Relaxed structures from a DFT study of the asymmetric 40.5° grain boundary (5 -14 3)/(-5 -13 6) (Σ23) in fcc Cu

They can include metastable forms and reference structures, such as a clean host or a free molecule. Learned potentials proposed many of the starting structures, and made any amorphous part.

A form of the boundary (Cu253), relaxed in r2SCAN:
253
Lattice="9.7923 0 0.0093 -3.2641 9.9005 0.0037 -0.3218 -1.2672 30.3432" pbc="T T T"
Cu 7.508 6.028 0.119
Cu 1.962 7.104 0.236
Cu 6.204 8.179 0.359
Cu 0.655 9.256 0.464
Cu 8.159 0.429 0.591
Cu 2.611 1.502 0.705
Cu 6.852 2.582 0.821
Cu 1.306 3.654 0.943
Cu 5.55 4.735 1.057
Cu 0.008 5.807 1.181
Cu 4.248 6.893 1.29
Cu -1.3 7.965 1.411
Cu 2.94 9.042 1.535
Cu 0.651 0.219 1.643
Cu 4.894 1.285 1.773
Cu -0.658 2.366 1.881
Cu 3.594 3.427 2.006
Cu 7.837 4.52 2.113
Cu 2.294 5.588 2.235
Cu 6.534 6.678 2.363
Cu 0.991 7.76 2.466
Cu 5.223 8.83 2.601
Cu 2.942 0.002 2.701
Cu 7.178 1.073 2.831
Cu 1.626 2.142 2.942
Cu 5.872 3.216 3.052
Cu 0.332 4.286 3.188
Cu 4.576 5.379 3.278
Cu -0.965 6.462 3.404
Cu 3.277 7.543 3.53
Cu -2.283 8.629 3.641
Cu 1.967 9.694 3.791
Cu -0.34 0.875 3.889
Cu 3.918 1.9 4.044
Cu 8.152 3.013 4.121
Cu 2.615 4.04 4.227
Cu 6.859 5.15 4.34
Cu 1.324 6.242 4.439
Cu 5.542 7.333 4.611
Cu 0.019 8.432 4.699
Cu 1.952 0.673 4.945
Cu 4.254 9.488 4.865
Cu 6.217 1.734 5.068
Cu 0.644 2.758 5.23
Cu 4.892 3.848 5.263
Cu -0.661 4.93 5.392
Cu 3.612 5.984 5.482
Cu -1.947 7.126 5.595
Cu 2.319 8.193 5.766
Cu 6.51 9.294 5.864
Cu 4.266 0.413 6.16
Cu 8.512 1.608 6.172
Cu 2.92 2.503 6.323
Cu 7.212 3.684 6.446
Cu 1.584 4.668 6.377
Cu 5.881 5.742 6.518
Cu 0.379 6.889 6.617
Cu 4.495 7.928 6.943
Cu -1.05 9.139 6.864
Cu 6.587 0.3 7.073
Cu 5.276 2.463 7.245
Cu 1.02 1.368 7.428
Cu 3.897 4.362 7.531
Cu -0.358 3.572 7.582
Cu -1.579 5.695 7.555
Cu 2.563 6.439 7.584
Cu 6.798 7.639 7.786
Cu 8.805 0.055 7.974
Cu 1.685 8.708 8.127
Cu 1.843 3.538 8.479
Cu 7.653 2.252 8.6
Cu -0.553 7.718 8.613
Cu 4.919 6.091 8.664
Cu 3.165 0.426 8.85
Cu 5.486 1.134 9.09
Cu 0.689 5.719 9.267
Cu -2.296 9.305 9.32
Cu 5.839 3.817 9.457
Cu 5.208 8.214 9.571
Cu -1.641 4.716 9.664
Cu 2.917 7.118 9.719
Cu 3.671 2.699 9.797
Cu 1.326 1.7 10.001
Cu 8.807 0.644 10.275
Cu 3.262 9.394 10.391
Cu 0.917 8.297 10.456
Cu 3.918 5.056 10.676
Cu 6.216 6.116 10.67
Cu -1.381 7.143 10.664
Cu 1.67 4.018 10.845
Cu -0.612 2.947 10.897
Cu 6.844 1.924 11.012
Cu 4.531 0.764 11.243
Cu 2.294 -0.295 11.34
Cu 6.548 8.526 11.563
Cu 1.914 6.337 11.738
Cu 4.26 7.41 11.707
Cu -0.312 5.271 11.771
Cu 4.921 3.169 11.95
Cu 7.189 4.221 11.883
Cu 2.645 2.092 12.116
Cu 0.373 1.016 12.284
Cu 7.841 -0.08 12.435
Cu 2.267 8.71 12.556
Cu -0.021 7.647 12.696
Cu -2.302 6.556 12.84
Cu 5.226 5.483 12.9
Cu 2.961 4.443 12.973
Cu 0.677 3.377 13.067
Cu 8.186 2.299 13.151
Cu 5.893 1.221 13.289
Cu 3.6 0.131 13.465
Cu -1.94 8.956 13.618
Cu 5.552 7.862 13.769
Cu 3.247 6.776 13.877
Cu -1.294 4.646 14.048
Cu 0.966 5.717 13.963
Cu 6.229 3.576 14.135
Cu 3.958 2.518 14.231
Cu 1.673 1.443 14.368
Cu 9.162 0.353 14.5
Cu 3.595 9.164 14.638
Cu 1.304 8.081 14.798
Cu -0.98 7.006 14.943
Cu 4.255 4.855 15.135
Cu 6.53 5.924 15.054
Cu 1.98 3.799 15.209
Cu -0.295 2.73 15.291
Cu 7.216 1.648 15.401
Cu 4.932 0.574 15.547
Cu 2.641 -0.51 15.707
Cu -2.926 8.301 15.845
Cu 4.562 7.211 15.977
Cu 2.277 6.136 16.113
Cu 0.006 5.078 16.21
Cu 7.53 4.008 16.296
Cu 5.269 2.937 16.381
Cu 2.988 1.878 16.467
Cu 0.683 0.793 16.575
Cu 8.175 -0.302 16.726
Cu 2.635 8.523 16.879
Cu 0.342 7.433 17.055
Cu -1.95 6.355 17.193
Cu 5.558 5.277 17.277
Cu 1.01 3.171 17.444
Cu 3.275 4.211 17.371
Cu 8.537 2.098 17.504
Cu 6.257 1.007 17.648
Cu 3.968 -0.056 17.788
Cu -1.606 8.734 17.91
Cu 5.863 7.638 18.06
Cu 3.591 6.562 18.229
Cu 1.314 5.485 18.395
Cu -0.954 4.433 18.461
Cu 1.976 1.244 18.638
Cu 4.322 2.317 18.607
Cu 6.548 3.383 18.573
Cu -0.313 0.128 18.781
Cu 3.942 8.949 19.004
Cu 1.705 7.89 19.102
Cu -0.609 6.73 19.333
Cu 6.847 5.707 19.447
Cu 4.566 4.636 19.499
Cu 7.616 1.511 19.681
Cu 0.019 2.539 19.675
Cu 2.317 3.598 19.668
Cu 5.319 0.357 19.888
Cu 2.973 -0.74 19.953
Cu -2.572 8.01 20.069
Cu 4.909 6.954 20.343
Cu 2.565 5.955 20.547
Cu 3.318 1.536 20.625
Cu 7.876 3.938 20.681
Cu 1.028 0.441 20.773
Cu 0.397 4.837 20.887
Cu 8.531 -0.651 21.024
Cu 5.546 2.935 21.077
Cu 0.749 7.52 21.254
Cu 3.07 8.229 21.494
Cu 6.788 0.936 21.731
Cu 1.316 2.563 21.681
Cu -1.418 6.402 21.744
Cu 4.392 5.116 21.865
Cu 4.551 -0.054 22.217
Cu -2.569 8.599 22.37
Cu -0.562 1.015 22.558
Cu 3.672 2.215 22.76
Cu 7.814 2.959 22.789
Cu 2.339 4.292 22.813
Cu 6.593 5.082 22.763
Cu 5.215 7.286 22.917
Cu 0.959 6.191 23.099
Cu -0.351 8.354 23.271
Cu 1.74 0.726 23.401
Cu 7.285 -0.485 23.48
Cu 5.856 1.765 23.727
Cu 0.354 2.913 23.826
Cu -0.977 4.97 23.899
Cu 4.651 3.987 23.968
Cu 3.315 6.151 24.022
Cu -2.277 7.046 24.172
Cu 1.97 8.241 24.185
Cu -0.275 -0.64 24.48
Cu 3.916 0.461 24.579
Cu 8.183 1.528 24.749
Cu 2.623 2.671 24.862
Cu 6.897 3.724 24.952
Cu 1.343 4.806 25.082
Cu 5.592 5.896 25.114
Cu 0.019 6.92 25.276
Cu 4.284 7.982 25.399
Cu 1.981 -0.834 25.479
Cu 6.216 0.223 25.645
Cu 0.693 1.321 25.734
Cu 4.911 2.412 25.906
Cu -0.624 3.504 26.004
Cu 3.62 4.614 26.118
Cu -1.917 5.641 26.223
Cu 2.317 6.755 26.3
Cu 6.575 7.779 26.456
Cu 4.268 -1.04 26.553
Cu 8.518 0.025 26.704
Cu 2.958 1.111 26.814
Cu 7.2 2.192 26.94
Cu 1.659 3.275 27.067
Cu 5.904 4.368 27.156
Cu 0.363 5.438 27.293
Cu 4.609 6.512 27.402
Cu -0.943 7.581 27.514
Cu 3.293 8.652 27.643
Cu 1.012 -0.176 27.744
Cu 5.245 0.895 27.879
Cu -0.299 1.976 27.981
Cu 3.942 3.066 28.109
Cu -1.602 4.134 28.231
Cu 2.642 5.227 28.339
Cu 6.893 6.288 28.463
Cu 1.341 7.369 28.571
Cu 5.585 8.435 28.701
Cu 3.295 -0.387 28.809
Cu 7.536 0.689 28.933
Cu 1.988 1.761 29.054
Cu 6.228 2.847 29.164
Cu 0.685 3.919 29.287
Cu 4.93 5 29.402
Cu -0.617 6.072 29.524
Cu 3.624 7.152 29.639
Cu -1.924 8.225 29.753
Cu 5.58 -0.602 29.881
Cu 0.031 0.475 29.985
Cu 4.274 1.551 30.108
Cu -1.273 2.626 30.225
Cu 2.942 3.683 30.343

A form of the boundary (Cu257), relaxed in r2SCAN:
257
Lattice="9.7923 0 -0.0055 -3.2641 9.9005 -0.0059 2.2039 1.316 30.829" pbc="T T T"
Cu 5.392 5.492 0.031
Cu -0.179 6.595 0.192
Cu 4.087 7.657 0.256
Cu -1.476 8.733 0.421
Cu 2.775 9.787 0.523
Cu 0.484 0.951 0.684
Cu 4.744 2.012 0.748
Cu -0.816 3.092 0.895
Cu 3.428 4.196 0.997
Cu 7.67 5.292 1.094
Cu 2.118 6.38 1.225
Cu 6.364 7.452 1.331
Cu 0.806 8.517 1.5
Cu 5.056 9.57 1.598
Cu 2.761 0.727 1.734
Cu 7.01 1.78 1.826
Cu 1.457 2.896 1.981
Cu 5.734 3.959 1.992
Cu 0.148 5.077 2.158
Cu 4.421 6.157 2.241
Cu -1.146 7.259 2.437
Cu 3.106 8.313 2.526
Cu -2.461 9.339 2.715
Cu 5.057 0.51 2.807
Cu 9.257 1.575 2.93
Cu 3.784 2.63 2.932
Cu 7.977 3.749 3.06
Cu 2.409 4.894 3.191
Cu 6.709 5.964 3.303
Cu 1.15 7.015 3.494
Cu 5.399 8.112 3.616
Cu -0.18 9.181 3.788
Cu 7.352 0.295 3.936
Cu 1.734 1.359 3.964
Cu 6.064 2.416 4.04
Cu 4.783 4.58 4.135
Cu 0.374 3.536 4.16
Cu -0.814 5.727 4.339
Cu 3.434 6.789 4.427
Cu 2.149 8.97 4.838
Cu 2.68 3.314 4.925
Cu -2.129 7.868 4.876
Cu 6.356 10.006 5.005
Cu 4.084 1.198 5.146
Cu 8.284 2.298 5.206
Cu 7.127 4.406 5.227
Cu 5.648 6.55 5.458
Cu 1.163 5.241 5.712
Cu 0.202 7.646 5.665
Cu 4.439 8.649 6.025
Cu -1.171 9.987 6.057
Cu 6.369 0.961 6.238
Cu 5.187 3.142 6.189
Cu 3.674 5.063 6.193
Cu 0.739 2.212 6.281
Cu 2.393 7.207 6.541
Cu -1.387 6.033 6.675
Cu 8.628 0.869 7.107
Cu 2.918 2.783 7.127
Cu 6.128 5.098 7.213
Cu 1.33 9.401 7.237
Cu 6.562 7.528 7.523
Cu -0.236 4.067 7.705
Cu -0.898 8.279 7.664
Cu 7.27 2.934 7.824
Cu 4.306 6.51 7.908
Cu 2.102 5.081 7.998
Cu 4.986 1.865 8.221
Cu 2.761 0.779 8.386
Cu 7.032 9.723 8.447
Cu 4.661 8.79 8.544
Cu 0.138 6.38 8.754
Cu 2.342 7.582 8.842
Cu 0.768 2.206 9.021
Cu 7.667 5.37 8.963
Cu 5.252 4.232 9.156
Cu 8.27 1.136 9.429
Cu 3.045 3.199 9.39
Cu 2.709 9.927 9.47
Cu 0.431 8.808 9.673
Cu 7.938 7.738 9.796
Cu 5.696 6.68 9.863
Cu 8.601 3.45 10.117
Cu 1.042 4.479 10.117
Cu 3.369 5.6 10.064
Cu 6.325 2.371 10.313
Cu 4.054 1.275 10.51
Cu -1.526 10.148 10.584
Cu 5.994 9.064 10.676
Cu 3.732 7.976 10.815
Cu 1.388 6.858 10.97
Cu -0.87 5.812 11.062
Cu 6.649 4.737 11.181
Cu 4.371 3.65 11.392
Cu 9.579 1.542 11.482
Cu 2.036 2.562 11.464
Cu 4.025 10.34 11.624
Cu 1.762 9.239 11.754
Cu -0.544 8.188 11.896
Cu 6.962 7.116 12.007
Cu 4.697 6.033 12.125
Cu 2.38 4.928 12.252
Cu 7.619 2.81 12.437
Cu 0.082 3.876 12.35
Cu 5.352 1.714 12.604
Cu 3.061 0.639 12.719
Cu 7.29 9.49 12.806
Cu 5.012 8.408 12.924
Cu 2.729 7.305 13.051
Cu 0.431 6.237 13.188
Cu 7.94 5.178 13.299
Cu 5.676 4.093 13.444
Cu 3.376 2.995 13.569
Cu 8.593 0.874 13.741
Cu 1.078 1.934 13.66
Cu 3.053 9.683 13.876
Cu 0.778 8.603 13.999
Cu 8.275 7.545 14.123
Cu 5.989 6.469 14.244
Cu 3.707 5.373 14.354
Cu 1.41 4.292 14.476
Cu 8.911 3.231 14.589
Cu 6.644 2.157 14.707
Cu 4.364 1.068 14.843
Cu -1.184 9.901 14.946
Cu 6.317 8.839 15.043
Cu 4.029 7.753 15.161
Cu 1.746 6.661 15.289
Cu 9.254 5.596 15.41
Cu 6.969 4.531 15.542
Cu 4.686 3.44 15.67
Cu 2.398 2.353 15.789
Cu 9.899 1.292 15.885
Cu 4.351 10.125 15.988
Cu 2.071 9.035 16.124
Cu -0.196 7.961 16.242
Cu 7.304 6.9 16.355
Cu 5.008 5.819 16.477
Cu 2.726 4.724 16.587
Cu 0.44 3.647 16.709
Cu 7.936 2.589 16.832
Cu 5.662 1.51 16.955
Cu 0.122 10.318 17.091
Cu 7.636 9.258 17.172
Cu 5.339 8.197 17.263
Cu 3.039 7.099 17.388
Cu 0.775 6.015 17.532
Cu 8.284 4.955 17.643
Cu 5.986 3.887 17.78
Cu 3.703 2.785 17.907
Cu 1.425 1.702 18.025
Cu 5.653 10.554 18.112
Cu 3.362 9.478 18.228
Cu 1.095 8.383 18.395
Cu 8.633 7.317 18.481
Cu 6.335 6.265 18.58
Cu 4.018 5.16 18.706
Cu 1.753 4.077 18.824
Cu 9.259 3.005 18.935
Cu 6.953 1.953 19.077
Cu 4.69 0.853 19.207
Cu -0.864 9.651 19.35
Cu 4.344 7.542 19.44
Cu 6.679 8.631 19.367
Cu 2.066 6.456 19.651
Cu 9.585 5.38 19.769
Cu 7.327 4.334 19.861
Cu 4.983 3.216 20.017
Cu 10.241 1.044 20.247
Cu 2.721 2.129 20.155
Cu 4.661 9.918 20.321
Cu 2.389 8.822 20.518
Cu 7.673 6.713 20.714
Cu 0.114 7.742 20.715
Cu 5.345 5.593 20.767
Cu 0.777 3.454 21.036
Cu 3.019 4.513 20.968
Cu 8.284 2.384 21.158
Cu 6.006 1.266 21.361
Cu 5.67 7.994 21.441
Cu 0.445 10.056 21.403
Cu 3.463 6.96 21.675
Cu 7.946 8.986 21.811
Cu 1.048 5.822 21.868
Cu 6.373 3.61 21.989
Cu 8.577 4.812 22.078
Cu 4.053 2.402 22.287
Cu 1.682 1.469 22.384
Cu 5.954 10.414 22.445
Cu 3.729 9.327 22.61
Cu 6.613 6.111 22.833
Cu 4.409 4.683 22.924
Cu 1.445 8.259 23.008
Cu 8.951 7.126 23.126
Cu 9.613 2.913 23.167
Cu 2.153 3.664 23.309
Cu 7.385 1.792 23.595
Cu 2.586 6.094 23.618
Cu 5.797 8.409 23.705
Cu 0.086 10.324 23.725
Cu 10.102 5.159 24.157
Cu 6.321 3.985 24.29
Cu 7.976 8.98 24.55
Cu 5.041 6.13 24.639
Cu 3.528 8.05 24.642
Cu 2.346 10.232 24.593
Cu 9.886 1.205 24.775
Cu 4.276 2.544 24.806
Cu 7.551 5.951 25.12
Cu 8.513 3.546 25.166
Cu 3.066 4.642 25.373
Cu 1.588 6.787 25.605
Cu 0.431 8.894 25.626
Cu 4.631 9.994 25.685
Cu 2.358 1.187 25.827
Cu 6.035 7.878 25.906
Cu 6.565 2.223 25.993
Cu 10.844 3.325 25.955
Cu 5.281 4.403 26.404
Cu 9.528 5.465 26.492
Cu 3.932 6.612 26.697
Cu 8.341 7.657 26.671
Cu 2.651 8.777 26.791
Cu 6.981 9.833 26.867
Cu 1.362 10.898 26.895
Cu 8.895 2.011 27.043
Cu 3.316 3.081 27.215
Cu 7.564 4.178 27.337
Cu 2.006 5.228 27.528
Cu 6.306 6.298 27.641
Cu 0.738 7.443 27.771
Cu 4.931 8.562 27.899
Cu -0.542 9.618 27.901
Cu 3.658 10.683 28.024
Cu 11.176 1.854 28.117
Cu 5.609 2.879 28.306
Cu 9.861 3.933 28.394
Cu 4.294 5.035 28.591
Cu 8.567 6.116 28.673
Cu 2.981 7.234 28.84
Cu 7.258 8.297 28.851
Cu 1.704 9.412 29.005
Cu 5.954 10.466 29.097
Cu 3.659 1.623 29.234
Cu 7.909 2.675 29.331
Cu 2.35 3.74 29.501
Cu 6.596 4.813 29.606
Cu 1.045 5.9 29.737
Cu 5.287 6.997 29.834
Cu 9.531 8.1 29.936
Cu 3.971 9.181 30.083
Cu 8.231 10.241 30.148
Cu 5.94 1.406 30.308
Cu 10.191 2.459 30.41
Cu 4.628 3.536 30.575
Cu 8.894 4.597 30.64
Cu 3.323 5.701 30.8

A form of the boundary (Cu257), relaxed in r2SCAN:
257
Lattice="9.7923 0 -0.0064 -3.2641 9.9005 0.0037 -2.1788 2.5187 30.8575" pbc="T T T"
Cu 3.264 4.95 0
Cu 7.511 6.022 0.126
Cu 1.962 7.094 0.24
Cu 6.202 8.178 0.372
Cu 0.659 9.253 0.464
Cu 8.155 0.432 0.6
Cu 2.614 1.514 0.679
Cu 6.847 2.587 0.827
Cu 1.305 3.661 0.92
Cu 5.542 4.731 1.07
Cu 0.001 5.798 1.175
Cu 4.237 6.884 1.326
Cu -1.293 7.955 1.404
Cu 2.937 9.042 1.547
Cu 0.659 0.221 1.633
Cu 4.896 1.302 1.761
Cu -0.658 2.376 1.863
Cu 3.586 3.444 2
Cu 7.825 4.507 2.122
Cu 2.279 5.582 2.25
Cu 6.53 6.653 2.355
Cu 0.988 7.731 2.459
Cu 5.22 8.828 2.616
Cu -0.313 9.92 2.672
Cu 7.169 1.093 2.837
Cu 1.635 2.178 2.911
Cu 5.868 3.229 3.081
Cu 0.319 4.289 3.184
Cu 4.547 5.357 3.315
Cu -0.983 6.414 3.413
Cu 3.243 7.529 3.571
Cu -2.26 8.595 3.607
Cu -0.331 0.896 3.844
Cu 1.948 9.708 3.768
Cu 3.937 1.972 4.013
Cu 8.154 3.026 4.128
Cu 2.603 4.077 4.272
Cu 6.839 5.128 4.382
Cu 1.288 6.2 4.489
Cu 5.543 7.253 4.553
Cu 0.017 8.37 4.623
Cu 4.185 9.508 4.837
Cu 1.973 0.715 4.855
Cu 6.211 1.745 5.124
Cu 0.661 2.826 5.209
Cu 4.901 3.92 5.363
Cu -0.654 4.905 5.483
Cu 3.539 5.996 5.582
Cu -1.994 7.015 5.614
Cu -3.291 9.243 5.714
Cu 2.215 8.178 5.787
Cu 0.991 10.375 6.003
Cu 8.496 1.536 6.076
Cu 2.99 2.625 6.303
Cu 7.233 3.717 6.452
Cu 1.609 4.718 6.576
Cu 4.538 7.917 6.635
Cu -1.066 9.015 6.636
Cu 0.271 6.839 6.69
Cu 5.865 5.77 6.778
Cu 1.01 1.296 7.105
Cu 5.313 2.454 7.307
Cu 3.101 9.88 7.423
Cu -0.348 3.417 7.66
Cu 3.839 4.716 7.692
Cu -1.58 5.7 7.803
Cu 6.856 7.769 7.774
Cu 2.503 6.841 7.912
Cu 0.896 8.788 7.894
Cu 5.602 9.791 7.861
Cu 7.506 1.987 8.243
Cu 3.531 1.17 8.326
Cu 1.962 3.057 8.545
Cu 0.665 5.447 8.75
Cu -1.608 9.598 8.807
Cu 6.664 4.218 8.919
Cu 4.48 7.745 8.937
Cu 4.419 3.2 9.39
Cu 0.018 1.397 9.47
Cu -0.337 7.621 9.674
Cu 2.198 8.82 9.769
Cu 4.326 10.026 9.821
Cu 7.115 6.726 9.895
Cu 4.921 5.617 9.978
Cu 2.634 4.714 10.143
Cu 0.356 3.609 10.329
Cu 5.56 1.343 10.426
Cu 7.871 2.526 10.516
Cu 0.048 10.084 10.581
Cu -2.305 9.08 10.919
Cu 3.049 6.957 11.004
Cu -1.611 4.879 11.1
Cu 0.716 5.923 11.144
Cu 5.3 8.05 11.089
Cu 5.893 3.726 11.32
Cu 1.37 1.581 11.543
Cu 3.587 2.605 11.503
Cu 5.627 10.452 11.802
Cu 1.019 8.235 11.913
Cu 3.302 9.321 11.926
Cu -1.275 7.173 12.03
Cu 6.242 6.084 12.179
Cu 3.969 5.014 12.277
Cu 1.694 3.96 12.41
Cu -0.584 2.908 12.545
Cu 6.873 1.789 12.647
Cu 1.331 10.608 12.735
Cu -0.927 9.554 12.905
Cu -3.211 8.468 13.125
Cu 2.014 6.324 13.242
Cu 4.283 7.371 13.211
Cu -0.293 5.259 13.321
Cu 7.227 4.164 13.415
Cu 4.933 3.082 13.579
Cu 2.65 2.017 13.724
Cu -2.871 10.856 13.867
Cu 4.615 9.757 13.998
Cu 2.3 8.674 14.095
Cu 0.026 7.613 14.171
Cu -2.245 6.531 14.305
Cu 5.277 5.447 14.427
Cu 3.001 4.391 14.533
Cu 0.71 3.325 14.65
Cu 8.199 2.229 14.755
Cu 2.64 11.041 14.873
Cu 0.364 9.981 15.017
Cu -1.909 8.911 15.18
Cu 5.595 7.818 15.317
Cu 3.307 6.739 15.404
Cu -1.266 4.606 15.538
Cu 1.023 5.685 15.452
Cu 6.238 3.513 15.675
Cu 3.965 2.443 15.839
Cu 1.689 1.383 15.982
Cu -3.87 10.195 16.101
Cu 3.62 9.099 16.205
Cu 1.329 8.033 16.323
Cu -0.948 6.977 16.428
Cu 6.574 5.893 16.551
Cu 4.303 4.811 16.685
Cu 2.03 3.75 16.761
Cu -0.285 2.667 16.858
Cu 7.2 1.568 16.989
Cu 1.679 10.407 17.132
Cu -0.603 9.342 17.276
Cu -2.897 8.26 17.441
Cu 4.622 7.165 17.535
Cu 0.046 5.053 17.645
Cu 2.315 6.1 17.614
Cu 7.541 3.956 17.731
Cu 5.256 2.87 17.95
Cu 2.998 1.816 18.12
Cu -2.544 10.635 18.208
Cu 4.914 9.516 18.311
Cu 2.635 8.464 18.445
Cu 0.36 7.41 18.579
Cu -1.913 6.34 18.677
Cu 5.605 5.251 18.825
Cu 1.028 3.103 18.93
Cu 3.31 4.189 18.942
Cu -1.298 1.972 19.054
Cu 2.959 10.843 19.312
Cu 0.742 9.819 19.353
Cu -1.564 8.698 19.535
Cu 3.614 6.501 19.712
Cu -0.971 4.374 19.767
Cu 5.94 7.545 19.755
Cu 6.634 3.344 19.936
Cu 1.28 5.467 19.851
Cu 4.281 2.34 20.275
Cu -3.541 9.898 20.34
Cu -1.231 11.081 20.43
Cu 3.973 8.815 20.527
Cu 1.695 7.71 20.712
Cu -0.592 6.807 20.878
Cu 0.004 2.398 21.035
Cu -2.786 5.698 20.961
Cu 2.131 3.604 21.087
Cu 4.666 4.804 21.182
Cu 4.312 11.027 21.386
Cu -0.09 9.224 21.466
Cu -0.151 4.679 21.919
Cu -2.334 8.206 21.936
Cu 5.937 2.826 22.049
Cu 3.664 6.977 22.106
Cu 2.368 9.367 22.311
Cu 0.798 11.254 22.53
Cu -3.177 10.437 22.613
Cu 1.826 5.583 22.944
Cu -1.273 2.633 22.995
Cu 3.433 3.636 22.962
Cu -2.526 4.655 23.082
Cu 5.91 6.724 23.052
Cu 0.491 7.708 23.164
Cu 4.677 9.007 23.196
Cu 1.228 2.544 23.433
Cu -0.984 9.97 23.549
Cu 3.319 11.128 23.751
Cu -1.535 6.654 24.077
Cu 5.395 3.409 24.22
Cu -0.208 4.507 24.221
Cu 4.059 5.585 24.166
Cu 2.72 7.706 24.28
Cu -2.904 8.707 24.404
Cu 1.339 9.799 24.552
Cu -4.167 10.888 24.78
Cu 3.338 2.049 24.852
Cu 7.621 3.181 25.141
Cu 2.114 4.246 25.068
Cu 6.323 5.409 25.242
Cu 0.79 6.428 25.273
Cu 4.983 7.519 25.373
Cu -0.572 8.504 25.492
Cu 3.669 9.598 25.647
Cu -1.882 10.679 25.732
Cu 0.144 2.916 26.018
Cu 2.356 11.709 26.001
Cu 4.312 4.054 26.233
Cu -1.213 5.171 26.303
Cu 3.041 6.224 26.366
Cu -2.51 7.296 26.473
Cu 1.726 8.347 26.583
Cu -3.825 9.398 26.727
Cu 0.392 10.452 26.843
Cu 4.66 11.528 27.012
Cu 2.382 2.716 27.087
Cu 6.589 3.829 27.248
Cu 1.086 4.895 27.285
Cu 5.312 6.01 27.442
Cu -0.218 7.067 27.541
Cu 4.011 8.135 27.671
Cu -1.538 9.195 27.775
Cu 2.695 10.246 27.944
Cu -2.84 11.331 28.019
Cu 4.643 2.504 28.184
Cu -0.89 3.596 28.24
Cu 3.341 4.693 28.396
Cu -2.201 5.771 28.501
Cu 2.051 6.842 28.606
Cu -3.496 7.917 28.734
Cu 0.743 8.98 28.856
Cu 4.987 10.048 28.993
Cu -0.567 11.122 29.095
Cu 3.671 12.203 29.223
Cu 1.393 3.382 29.309
Cu 5.623 4.469 29.452
Cu 0.092 5.54 29.529
Cu 4.328 6.626 29.681
Cu -1.213 7.693 29.786
Cu 3.024 8.763 29.935
Cu -2.517 9.837 30.029
Cu 1.715 10.91 30.176
Cu -3.826 11.992 30.255
Cu 3.671 3.171 30.392
Cu -1.873 4.246 30.484
Cu 2.368 5.33 30.616
Cu -3.181 6.402 30.73
